Relaxed structures from a DFT study of Al on Hf's site in a stack of orthorhombic Hf0.5Zr0.5O2 between TiN(111) electrodes with 5.6 more O per nm²

They can include metastable forms and reference structures, such as a clean host or a free molecule. Learned potentials proposed many of the starting structures, and made any amorphous part.

A periodic cell (AlHf35N60O162Ti80Zr36), relaxed in HSE06:
374
Lattice="15.1531 0 0 0 10.5307 0 -0.4786 1.3889 25.1728" pbc="T T T"
Ti 12.295 0.001 -0.001
Ti 10.698 2.473 0.044
Ti 4.682 2.644 0.014
Ti 6.216 5.148 0.017
Ti 7.766 7.723 0.045
Ti 10.771 7.787 0.032
Ti 4.652 7.913 0.01
Ti 3.213 10.298 0.044
Ti 6.248 10.415 0.025
Ti 0.131 10.511 0.006
Ti 7.74 2.411 0.074
Ti 1.809 2.532 0.053
Ti 3.242 5.055 0.069
Ti 9.228 5.075 0.055
Ti 12.32 5.255 0.056
Ti 1.774 7.811 0.058
Ti 9.225 10.329 0.066
N 12.31 3.441 1.028
N 10.751 0.749 1.137
N 1.693 0.753 1.119
N 4.71 0.776 1.107
N 13.777 0.818 1.101
N 0.223 3.424 1.085
N 6.218 3.422 1.124
N 1.679 6.023 1.119
N 7.76 6.019 1.131
N 10.787 6.011 1.096
N 4.727 6.057 1.119
N 0.167 8.687 1.07
N 6.215 8.682 1.121
N 12.326 8.697 1.079
N 7.764 0.743 1.157
N 9.165 3.337 1.17
N 3.236 3.394 1.21
N 13.796 6.074 1.174
N 9.206 8.611 1.156
N 3.212 8.655 1.21
Ti 10.727 4.245 2.213
Ti 13.85 4.349 2.241
Ti 10.744 9.52 2.225
Ti 0.095 1.642 2.264
Ti 9.265 1.617 2.321
Ti 12.354 1.622 2.32
Ti 3.173 1.692 2.292
Ti 6.264 1.661 2.258
Ti 1.756 4.267 2.308
Ti 7.674 4.31 2.313
Ti 0.11 6.927 2.295
Ti 6.273 6.936 2.259
Ti 9.288 6.894 2.296
Ti 3.202 6.968 2.303
Ti 1.762 9.539 2.313
Ti 7.681 9.58 2.322
Ti 13.832 9.64 2.253
Ti 4.676 4.21 2.376
Ti 12.328 6.887 2.364
Ti 4.661 9.482 2.357
N 1.674 2.54 3.53
N 10.774 2.512 3.541
N 13.796 2.559 3.529
N 0.167 5.177 3.527
N 12.292 5.176 3.527
N 1.666 7.804 3.527
N 10.78 7.775 3.546
N 13.798 7.819 3.534
N 0.165 10.441 3.526
N 12.294 10.448 3.524
N 4.714 2.522 3.563
N 7.735 2.513 3.588
N 6.213 5.138 3.558
N 9.24 5.139 3.559
N 3.203 5.172 3.565
N 4.718 7.792 3.564
N 7.739 7.778 3.58
N 3.199 10.436 3.56
N 6.211 10.401 3.561
N 9.238 10.402 3.567
Ti 4.754 0.806 4.734
Ti 12.245 3.475 4.716
Ti 4.757 6.066 4.731
Ti 12.256 8.735 4.72
Ti 1.636 0.826 4.756
Ti 10.737 0.751 4.793
Ti 13.859 0.79 4.833
Ti 0.126 3.362 4.776
Ti 9.295 3.446 4.765
Ti 7.668 6.031 4.84
Ti 10.735 6.007 4.796
Ti 1.643 6.09 4.763
Ti 13.864 6.052 4.842
Ti 0.125 8.631 4.786
Ti 6.252 8.567 4.848
Ti 9.294 8.707 4.768
Ti 7.666 0.762 4.856
Ti 6.259 3.297 4.853
Ti 3.18 3.397 4.895
Ti 3.171 8.659 4.889
N 10.771 9.558 5.842
N 3.193 1.655 5.907
N 10.765 4.289 5.853
N 3.199 6.921 5.913
N 6.163 1.608 5.996
N 9.255 1.62 5.994
N 0.205 1.691 5.963
N 12.283 1.686 5.975
N 7.745 4.237 6.031
N 1.637 4.322 5.97
N 4.718 4.268 6.01
N 13.772 4.308 5.979
N 6.168 6.877 5.975
N 9.258 6.889 5.99
N 12.283 6.948 5.982
N 0.21 6.954 5.965
N 4.711 9.535 6.005
N 7.745 9.504 6.042
N 1.642 9.592 5.973
N 13.775 9.578 5.977
Ti 13.832 2.565 7.023
Ti 10.776 2.657 7.04
Ti 12.141 5.141 7.022
Ti 0.173 5.245 7.032
Ti 13.836 7.83 7.024
Ti 12.14 10.406 7.019
Ti 0.175 10.514 7.023
Ti 7.701 2.405 7.077
Ti 1.73 2.541 7.051
Ti 4.672 2.453 7.108
Ti 9.342 5.088 7.081
Ti 6.189 5.186 7.064
Ti 3.167 5.279 7.051
Ti 4.688 7.725 7.094
Ti 7.697 7.655 7.084
Ti 1.728 7.805 7.055
Ti 10.779 7.94 7.051
Ti 9.36 10.337 7.087
Ti 6.181 10.429 7.075
Ti 3.175 10.552 7.054
O 10.758 0.859 8.259
O 3.182 3.499 8.258
O 12.305 3.498 8.312
O 10.754 6.144 8.271
O 3.182 8.759 8.259
O 12.319 8.775 8.285
O 1.654 0.829 8.354
O 7.62 5.824 8.413
O 1.65 6.1 8.355
O 4.568 0.642 8.54
O 7.552 0.59 8.493
O 14.006 0.764 8.519
O 6.4 3.179 8.52
O 9.37 3.268 8.497
O -0.062 3.398 8.519
O 4.578 5.925 8.5
O 14.003 6.03 8.531
O 6.365 8.482 8.497
O 9.366 8.543 8.486
O -0.066 8.667 8.541
Hf 0.452 1.761 9.785
Hf 8.013 4.182 9.844
Hf 13.431 4.406 9.812
Hf 0.452 7.018 9.801
Hf 13.459 9.648 9.79
Hf 5.86 1.568 9.914
Hf 5.792 6.861 9.914
Hf 8.016 9.46 9.854
Hf 10.598 1.919 10.028
Hf 3.28 4.567 10.047
Hf 3.28 9.846 10.028
Hf 10.558 7.141 10.054
O 1.813 3.169 10.64
O 12.073 11.047 10.633
O 6.531 5.135 10.717
O 9.196 5.734 10.743
O 12.035 5.757 10.66
O 1.826 8.44 10.66
O 4.578 3.133 10.783
O 4.597 8.428 10.812
O 12.003 8.48 10.821
O 9.272 11.074 10.793
O 1.892 0.633 10.888
O 11.991 3.237 10.871
O 1.874 5.894 10.89
O 7.251 7.803 10.87
O 6.652 10.451 10.908
O 7.169 2.612 11.013
O 14.484 3.152 11.124
O 14.485 8.407 11.15
O 14.558 11.043 11.13
O 9.462 3.293 11.233
O 14.539 5.788 11.151
O 9.449 8.63 11.183
O 4.414 0.676 11.255
O 4.38 5.956 11.259
Zr 3.066 2.139 12.088
Zr 3.062 7.393 12.114
Zr 10.831 10.02 12.07
Zr 13.015 1.903 12.159
Zr 0.901 4.546 12.192
Zr 10.767 4.675 12.178
Zr 13.007 7.181 12.184
Zr 0.903 9.825 12.193
O 10.616 6.77 12.313
Zr 5.551 4.371 12.433
Zr 8.431 7.047 12.438
Zr 8.45 1.789 12.483
Zr 5.423 9.675 12.463
O 6.849 5.977 13.09
O 11.824 3.202 13.425
O 12.342 5.632 13.418
O 2.102 5.858 13.447
O 6.915 8.513 13.404
O 11.887 8.529 13.409
O 12.274 10.976 13.43
O 6.997 11.141 13.438
O 1.659 3.066 13.457
O 1.643 8.345 13.464
O 2.088 11.117 13.458
O 4.364 2.707 13.64
O 6.974 3.323 13.569
O 4.342 7.984 13.676
O 9.585 10.586 13.659
O 9.457 5.19 13.794
O 14.188 2.441 13.876
O -0.208 5.068 13.929
O 14.188 7.691 13.873
O -0.25 10.357 13.89
O 9.231 2.621 14.139
O 4.681 5.271 14.057
O 9.188 7.894 14.149
O 4.673 10.565 14.124
Hf 10.907 1.613 14.649
Hf 10.879 6.85 14.6
Hf 0.707 1.566 14.724
Hf 13.256 4.185 14.691
Hf 3.04 4.251 14.656
Hf 0.713 6.833 14.719
Hf 5.878 6.879 14.655
Hf 3.021 9.516 14.683
Hf 13.236 9.476 14.692
Hf 8.093 9.58 14.729
Hf 5.831 1.723 14.76
Al 8.228 4.115 14.849
O 7.201 5.535 15.723
O 11.885 2.947 15.931
O 12.178 5.583 15.885
O 11.858 8.214 15.898
O 12.185 10.846 15.943
O 1.774 2.947 15.974
O 6.849 2.991 16.039
O 2.103 5.579 15.985
O 1.782 8.195 15.982
O 6.812 8.265 15.958
O 2.068 10.843 15.998
O 7.116 10.918 15.983
O 9.822 1.071 16.393
O 4.178 3.68 16.353
O 9.162 3.762 16.447
O 9.862 6.375 16.4
O 14.266 8.935 16.431
O 4.133 8.97 16.418
O -0.308 1.024 16.467
O 4.78 1.131 16.528
O 14.26 3.667 16.459
O -0.299 6.295 16.457
O 4.837 6.38 16.466
O 9.146 9.052 16.492
Zr 13.213 1.935 17.242
Zr 5.835 4.599 17.159
Zr 10.814 4.592 17.185
Zr 8.227 7.228 17.19
Zr 13.2 7.212 17.194
Zr 10.816 9.858 17.241
Zr 3.126 1.976 17.295
Zr 8.205 1.969 17.252
Zr 0.734 4.578 17.274
Zr 3.167 7.211 17.269
Zr 0.722 9.834 17.306
Zr 5.753 9.867 17.251
O 7.148 5.898 18.414
O 12.197 5.874 18.443
O 11.842 3.234 18.477
O 6.789 8.53 18.544
O 11.855 8.493 18.465
O 12.191 11.137 18.536
O 7.151 11.159 18.529
O 1.776 3.29 18.574
O 6.81 3.28 18.574
O 2.091 5.909 18.567
O 1.783 8.54 18.589
O 2.08 11.18 18.583
O 4.734 5.213 18.926
O 9.799 5.199 18.916
O 14.258 7.859 18.925
O 4.139 2.6 19.036
O 9.208 2.562 18.98
O 14.261 2.554 18.953
O -0.305 5.21 18.983
O 9.19 7.831 18.951
O 4.159 7.864 19.008
O -0.3 10.465 19.031
O 4.736 10.482 18.993
O 9.807 10.459 18.987
Hf 13.159 4.295 19.719
Hf 5.823 6.911 19.715
Hf 10.873 6.913 19.737
Hf 0.718 1.687 19.826
Hf 5.82 1.685 19.768
Hf 10.856 1.675 19.784
Hf 3.119 4.336 19.834
Hf 8.209 4.297 19.793
Hf 0.702 6.94 19.78
Hf 8.154 9.547 19.782
Hf 13.172 9.529 19.765
Hf 3.134 9.571 19.84
O 7.095 5.61 21.02
O 12.146 5.612 20.956
O 11.818 8.274 21.024
O 11.854 2.994 21.052
O 7.107 10.88 21.08
O 12.201 10.945 21.14
O 1.728 2.995 21.163
O 6.781 3.004 21.182
O 2.057 5.656 21.18
O 6.793 8.242 21.155
O 1.692 8.276 21.2
O 2.119 10.892 21.18
O 9.7 6.278 21.343
O 14.22 3.657 21.37
O 4.718 6.293 21.37
O -0.373 6.371 21.417
O 14.17 8.984 21.436
O 4.745 11.586 21.428
O 9.745 11.555 21.43
O 9.226 3.645 21.46
O 9.201 8.917 21.47
O -0.298 11.565 21.531
O 4.139 3.674 21.55
O 4.136 8.899 21.56
Zr 8.194 1.94 22.247
Zr 10.815 9.84 22.223
Zr 3.156 1.976 22.254
Zr 13.282 2.072 22.338
Zr 10.836 4.7 22.321
Zr 3.157 7.149 22.297
Zr 8.185 7.158 22.256
Zr 0.6 9.823 22.274
Zr 5.708 4.72 22.383
Zr 0.424 4.756 22.394
Zr 5.686 9.964 22.404
Zr 13.248 7.294 22.54
O 11.708 6.293 23.351
O 14.075 5.546 23.648
O 11.873 3.191 23.735
O 7.02 5.907 23.684
O 11.918 8.852 23.653
O 4.24 5.717 23.833
O -0.257 8.408 23.836
O 7.163 11.04 23.762
O -0.301 3.042 23.858
O 5.773 3.268 23.915
O 9.612 5.244 23.87
O 1.479 5.673 23.931
O 5.756 8.537 23.933
O 1.249 10.885 23.942
O 4.239 10.945 23.855
O 13.344 11.207 23.889
O 8.678 2.801 24.015
O 2.76 2.946 24.002
O 8.746 8.144 23.978
O 2.745 8.246 23.991
O 10.234 10.861 23.993
Ti 13.39 3.895 25.141
Ti 13.295 9.108 25.128
Ti -0.351 6.632 25.15
